Relaxed structures from a DFT study of SiH2Cl2 adsorbed on Si-terminated tetragonal WSi2(112)

They can include metastable forms and reference structures, such as a clean host or a free molecule. Learned potentials proposed many of the starting structures, and made any amorphous part.

A slab (Cl2H2Si61W24), relaxed in rev-vdW-DF2 with the first 48 atoms held:
89
Lattice="12.8777 0 0 -3.2607 9.6582 0 0 0 27.5" pbc="T T F"
Si 3.079 3.092 6
Si 9.518 3.092 6
Si -0.154 6.311 6
Si 6.285 6.311 6
Si 3.051 9.531 6
Si 9.49 9.531 6
Si 5.51 2.3 6.67
Si 11.949 2.3 6.67
Si 2.276 5.519 6.67
Si 8.715 5.519 6.67
Si -0.957 8.739 6.67
Si 5.482 8.739 6.67
W 1.479 1.485 7.322
W 7.918 1.485 7.322
W 4.685 4.705 7.322
W 11.124 4.705 7.322
W 1.451 7.924 7.322
W 7.89 7.924 7.322
Si 3.887 0.671 7.973
Si 10.326 0.671 7.973
Si 0.654 3.89 7.973
Si 7.093 3.89 7.973
Si 3.86 7.109 7.973
Si 10.299 7.109 7.973
Si 3.085 3.098 8.643
Si 9.524 3.098 8.643
Si -0.148 6.317 8.643
Si 6.29 6.317 8.643
Si 3.057 9.537 8.643
Si 9.496 9.537 8.643
W 5.493 2.283 9.294
W 11.932 2.283 9.294
W 2.26 5.503 9.294
W 8.699 5.503 9.294
W -0.973 8.722 9.294
W 5.465 8.722 9.294
Si 1.462 1.468 9.946
Si 7.901 1.468 9.946
Si 4.668 4.688 9.946
Si 11.107 4.688 9.946
Si 1.435 7.907 9.946
Si 7.874 7.907 9.946
Si 3.893 0.676 10.616
Si 10.332 0.676 10.616
Si 0.66 3.896 10.616
Si 7.099 3.896 10.616
Si 3.866 7.115 10.616
Si 10.304 7.115 10.616
W 3.076 3.09 11.269
W 9.516 3.09 11.271
W -0.156 6.309 11.27
W 6.284 6.309 11.27
W 3.05 9.528 11.268
W 9.488 9.529 11.27
Si 5.505 2.299 11.88
Si 11.944 2.3 11.881
Si 2.272 5.519 11.882
Si 8.711 5.517 11.882
Si -0.961 8.738 11.881
Si 5.476 8.739 11.878
Si 1.464 1.457 12.763
Si 7.903 1.454 12.769
Si 4.669 4.674 12.762
Si 11.11 4.676 12.764
Si 1.437 7.895 12.77
Si 7.878 7.893 12.759
W 3.916 0.706 13.173
W 10.357 0.704 13.176
W 0.684 3.924 13.179
W 7.123 3.922 13.178
W 3.892 7.142 13.175
W 10.328 7.143 13.177
Si 3.087 3.054 13.885
Si 9.526 3.052 13.888
Si -0.144 6.277 13.887
Si 6.292 6.266 13.886
Si 3.059 9.491 13.881
Si 9.498 9.493 13.885
Si -0.74 2.223 14.388
Si 5.698 2.218 14.386
Si 2.47 5.443 14.391
Si 8.91 5.438 14.39
Si 5.694 8.646 14.377
Si -0.778 8.672 14.386
H 4.479 7.477 17.147
Cl 1.691 8.255 17.218
Cl 7.57 0.688 17.487
Si 3.629 8.443 17.885
H 3.642 8.243 19.352

A slab (Cl2H2Si61W24), relaxed in rev-vdW-DF2 with the first 48 atoms held:
89
Lattice="12.8777 0 0 -3.2607 9.6582 0 0 0 27.5" pbc="T T F"
Si 3.079 3.092 6
Si 9.518 3.092 6
Si -0.154 6.311 6
Si 6.285 6.311 6
Si 3.051 9.531 6
Si 9.49 9.531 6
Si 5.51 2.3 6.67
Si 11.949 2.3 6.67
Si 2.276 5.519 6.67
Si 8.715 5.519 6.67
Si -0.957 8.739 6.67
Si 5.482 8.739 6.67
W 1.479 1.485 7.322
W 7.918 1.485 7.322
W 4.685 4.705 7.322
W 11.124 4.705 7.322
W 1.451 7.924 7.322
W 7.89 7.924 7.322
Si 3.887 0.671 7.973
Si 10.326 0.671 7.973
Si 0.654 3.89 7.973
Si 7.093 3.89 7.973
Si 3.86 7.109 7.973
Si 10.299 7.109 7.973
Si 3.085 3.098 8.643
Si 9.524 3.098 8.643
Si -0.148 6.317 8.643
Si 6.29 6.317 8.643
Si 3.057 9.537 8.643
Si 9.496 9.537 8.643
W 5.493 2.283 9.294
W 11.932 2.283 9.294
W 2.26 5.503 9.294
W 8.699 5.503 9.294
W -0.973 8.722 9.294
W 5.465 8.722 9.294
Si 1.462 1.468 9.946
Si 7.901 1.468 9.946
Si 4.668 4.688 9.946
Si 11.107 4.688 9.946
Si 1.435 7.907 9.946
Si 7.874 7.907 9.946
Si 3.893 0.676 10.616
Si 10.332 0.676 10.616
Si 0.66 3.896 10.616
Si 7.099 3.896 10.616
Si 3.866 7.115 10.616
Si 10.304 7.115 10.616
W 3.077 3.09 11.271
W 9.516 3.089 11.273
W -0.156 6.308 11.273
W 6.282 6.309 11.272
W 3.049 9.528 11.271
W 9.488 9.529 11.271
Si 5.504 2.299 11.881
Si 11.944 2.297 11.884
Si 2.272 5.518 11.882
Si 8.707 5.522 11.871
Si -0.961 8.739 11.877
Si 5.477 8.737 11.884
Si 1.466 1.458 12.761
Si 7.903 1.454 12.76
Si 4.671 4.675 12.763
Si 11.113 4.673 12.754
Si 1.439 7.893 12.761
Si 7.875 7.895 12.766
W 3.918 0.704 13.178
W 10.357 0.704 13.177
W 0.684 3.923 13.18
W 7.123 3.923 13.176
W 3.89 7.143 13.178
W 10.329 7.143 13.171
Si 9.525 3.043 13.891
Si 3.088 3.052 13.887
Si -0.149 6.268 13.892
Si 6.293 6.269 13.891
Si 3.06 9.49 13.887
Si 9.502 9.491 13.884
Si -0.731 2.213 14.394
Si 5.713 2.216 14.386
Si 2.476 5.436 14.388
Si 8.935 5.419 14.358
Si -0.752 8.648 14.377
Si 5.676 8.657 14.395
H 8.318 8.367 16.233
Si 8.656 7.771 17.55
Cl 7.82 5.888 17.65
Cl -2.175 7.631 17.714
H 8.149 8.555 18.701

A slab (Cl2H2Si61W24), relaxed in rev-vdW-DF2 with the first 48 atoms held:
89
Lattice="12.8777 0 0 -3.2607 9.6582 0 0 0 27.5" pbc="T T F"
Si 3.079 3.092 6
Si 9.518 3.092 6
Si -0.154 6.311 6
Si 6.285 6.311 6
Si 3.051 9.531 6
Si 9.49 9.531 6
Si 5.51 2.3 6.67
Si 11.949 2.3 6.67
Si 2.276 5.519 6.67
Si 8.715 5.519 6.67
Si -0.957 8.739 6.67
Si 5.482 8.739 6.67
W 1.479 1.485 7.322
W 7.918 1.485 7.322
W 4.685 4.705 7.322
W 11.124 4.705 7.322
W 1.451 7.924 7.322
W 7.89 7.924 7.322
Si 3.887 0.671 7.973
Si 10.326 0.671 7.973
Si 0.654 3.89 7.973
Si 7.093 3.89 7.973
Si 3.86 7.109 7.973
Si 10.299 7.109 7.973
Si 3.085 3.098 8.643
Si 9.524 3.098 8.643
Si -0.148 6.317 8.643
Si 6.29 6.317 8.643
Si 3.057 9.537 8.643
Si 9.496 9.537 8.643
W 5.493 2.283 9.294
W 11.932 2.283 9.294
W 2.26 5.503 9.294
W 8.699 5.503 9.294
W -0.973 8.722 9.294
W 5.465 8.722 9.294
Si 1.462 1.468 9.946
Si 7.901 1.468 9.946
Si 4.668 4.688 9.946
Si 11.107 4.688 9.946
Si 1.435 7.907 9.946
Si 7.874 7.907 9.946
Si 3.893 0.676 10.616
Si 10.332 0.676 10.616
Si 0.66 3.896 10.616
Si 7.099 3.896 10.616
Si 3.866 7.115 10.616
Si 10.304 7.115 10.616
W 3.077 3.09 11.27
W 9.516 3.09 11.27
W -0.155 6.309 11.27
W 6.283 6.31 11.272
W 3.05 9.528 11.27
W 9.488 9.528 11.267
Si 5.504 2.299 11.882
Si 11.944 2.299 11.877
Si 2.272 5.518 11.882
Si 8.709 5.519 11.88
Si -0.961 8.739 11.879
Si 5.477 8.738 11.883
Si 1.465 1.456 12.768
Si 7.903 1.456 12.762
Si 4.67 4.676 12.764
Si 11.109 4.675 12.761
Si 1.438 7.894 12.763
Si 7.876 7.896 12.765
W 3.917 0.703 13.178
W 10.357 0.705 13.177
W 0.684 3.923 13.178
W 7.122 3.923 13.177
W 3.89 7.142 13.178
W 10.33 7.142 13.171
Si 3.088 3.054 13.887
Si 9.523 3.053 13.887
Si -0.148 6.27 13.888
Si 6.294 6.275 13.888
Si 3.059 9.493 13.886
Si 9.502 9.494 13.876
Si -0.747 2.227 14.379
Si 5.699 2.223 14.389
Si 2.467 5.441 14.39
Si 8.91 5.439 14.383
Si -0.762 8.654 14.383
Si 5.665 8.667 14.393
H 8.304 8.122 16.371
Cl 0.309 0.554 17.553
Si 9.085 8.33 17.617
Cl -2.299 6.917 17.715
H 8.267 8.23 18.849

A slab (Cl2H2Si61W24), relaxed in rev-vdW-DF2 with the first 48 atoms held:
89
Lattice="12.8777 0 0 -3.2607 9.6582 0 0 0 27.5" pbc="T T F"
Si 3.079 3.092 6
Si 9.518 3.092 6
Si -0.154 6.311 6
Si 6.285 6.311 6
Si 3.051 9.531 6
Si 9.49 9.531 6
Si 5.51 2.3 6.67
Si 11.949 2.3 6.67
Si 2.276 5.519 6.67
Si 8.715 5.519 6.67
Si -0.957 8.739 6.67
Si 5.482 8.739 6.67
W 1.479 1.485 7.322
W 7.918 1.485 7.322
W 4.685 4.705 7.322
W 11.124 4.705 7.322
W 1.451 7.924 7.322
W 7.89 7.924 7.322
Si 3.887 0.671 7.973
Si 10.326 0.671 7.973
Si 0.654 3.89 7.973
Si 7.093 3.89 7.973
Si 3.86 7.109 7.973
Si 10.299 7.109 7.973
Si 3.085 3.098 8.643
Si 9.524 3.098 8.643
Si -0.148 6.317 8.643
Si 6.29 6.317 8.643
Si 3.057 9.537 8.643
Si 9.496 9.537 8.643
W 5.493 2.283 9.294
W 11.932 2.283 9.294
W 2.26 5.503 9.294
W 8.699 5.503 9.294
W -0.973 8.722 9.294
W 5.465 8.722 9.294
Si 1.462 1.468 9.946
Si 7.901 1.468 9.946
Si 4.668 4.688 9.946
Si 11.107 4.688 9.946
Si 1.435 7.907 9.946
Si 7.874 7.907 9.946
Si 3.893 0.676 10.616
Si 10.332 0.676 10.616
Si 0.66 3.896 10.616
Si 7.099 3.896 10.616
Si 3.866 7.115 10.616
Si 10.304 7.115 10.616
W 3.077 3.09 11.271
W 9.515 3.089 11.271
W -0.156 6.308 11.273
W 6.283 6.309 11.271
W 3.05 9.527 11.273
W 9.487 9.529 11.272
Si 5.505 2.301 11.877
Si 11.944 2.298 11.884
Si 2.272 5.517 11.884
Si 8.709 5.519 11.881
Si -0.965 8.741 11.871
Si 5.477 8.737 11.882
Si 1.463 1.457 12.766
Si 7.905 1.454 12.761
Si 4.672 4.677 12.761
Si 11.109 4.673 12.76
Si 1.442 7.892 12.754
Si 7.877 7.894 12.763
W 3.918 0.704 13.171
W 10.356 0.704 13.178
W 0.685 3.923 13.177
W 7.123 3.923 13.178
W 3.889 7.142 13.18
W 10.328 7.142 13.175
Si 3.09 3.052 13.884
Si 9.526 3.051 13.887
Si -0.148 6.263 13.891
Si 6.294 6.271 13.887
Si 3.057 9.488 13.892
Si 9.499 9.489 13.891
Si -0.736 2.219 14.395
Si 5.714 2.21 14.377
Si 2.475 5.432 14.393
Si 8.919 5.436 14.386
Si -0.737 8.639 14.358
Si 5.682 8.655 14.388
H 1.889 1.913 16.227
Si 2.228 1.325 17.547
Cl -1.849 9.09 17.648
Cl 4.276 1.209 17.718
H 1.709 2.106 18.694

A slab (Cl2H2Si61W24), relaxed in rev-vdW-DF2 with the first 48 atoms held:
89
Lattice="12.8777 0 0 -3.2607 9.6582 0 0 0 27.5" pbc="T T F"
Si 3.079 3.092 6
Si 9.518 3.092 6
Si -0.154 6.311 6
Si 6.285 6.311 6
Si 3.051 9.531 6
Si 9.49 9.531 6
Si 5.51 2.3 6.67
Si 11.949 2.3 6.67
Si 2.276 5.519 6.67
Si 8.715 5.519 6.67
Si -0.957 8.739 6.67
Si 5.482 8.739 6.67
W 1.479 1.485 7.322
W 7.918 1.485 7.322
W 4.685 4.705 7.322
W 11.124 4.705 7.322
W 1.451 7.924 7.322
W 7.89 7.924 7.322
Si 3.887 0.671 7.973
Si 10.326 0.671 7.973
Si 0.654 3.89 7.973
Si 7.093 3.89 7.973
Si 3.86 7.109 7.973
Si 10.299 7.109 7.973
Si 3.085 3.098 8.643
Si 9.524 3.098 8.643
Si -0.148 6.317 8.643
Si 6.29 6.317 8.643
Si 3.057 9.537 8.643
Si 9.496 9.537 8.643
W 5.493 2.283 9.294
W 11.932 2.283 9.294
W 2.26 5.503 9.294
W 8.699 5.503 9.294
W -0.973 8.722 9.294
W 5.465 8.722 9.294
Si 1.462 1.468 9.946
Si 7.901 1.468 9.946
Si 4.668 4.688 9.946
Si 11.107 4.688 9.946
Si 1.435 7.907 9.946
Si 7.874 7.907 9.946
Si 3.893 0.676 10.616
Si 10.332 0.676 10.616
Si 0.66 3.896 10.616
Si 7.099 3.896 10.616
Si 3.866 7.115 10.616
Si 10.304 7.115 10.616
W 3.076 3.09 11.272
W 9.515 3.089 11.272
W -0.157 6.309 11.271
W 6.284 6.308 11.275
W 3.05 9.528 11.276
W 9.487 9.527 11.271
Si 5.504 2.3 11.871
Si 11.944 2.3 11.882
Si 2.269 5.518 11.882
Si 8.712 5.517 11.883
Si -0.963 8.737 11.881
Si 5.474 8.741 11.868
Si 1.464 1.453 12.764
Si 7.906 1.456 12.759
Si 4.668 4.674 12.757
Si 11.111 4.674 12.762
Si 1.437 7.894 12.761
Si 7.883 7.891 12.752
W 3.916 0.704 13.175
W 10.358 0.705 13.176
W 0.683 3.923 13.179
W 7.124 3.923 13.178
W 3.889 7.14 13.176
W 10.328 7.143 13.179
Si 3.084 3.05 13.89
Si 9.528 3.05 13.887
Si -0.145 6.27 13.888
Si 6.291 6.257 13.894
Si 3.059 9.485 13.896
Si 9.499 9.489 13.888
Si 5.713 8.629 14.348
Si -0.726 2.211 14.39
Si 5.704 2.215 14.359
Si 2.483 5.432 14.387
Si 8.925 5.428 14.392
Si -0.751 8.653 14.387
H 8.323 1.727 16.307
Si 7.874 1.169 17.608
Cl 5.819 1.297 17.711
Cl 5.174 8.844 17.703
H 8.443 1.862 18.787
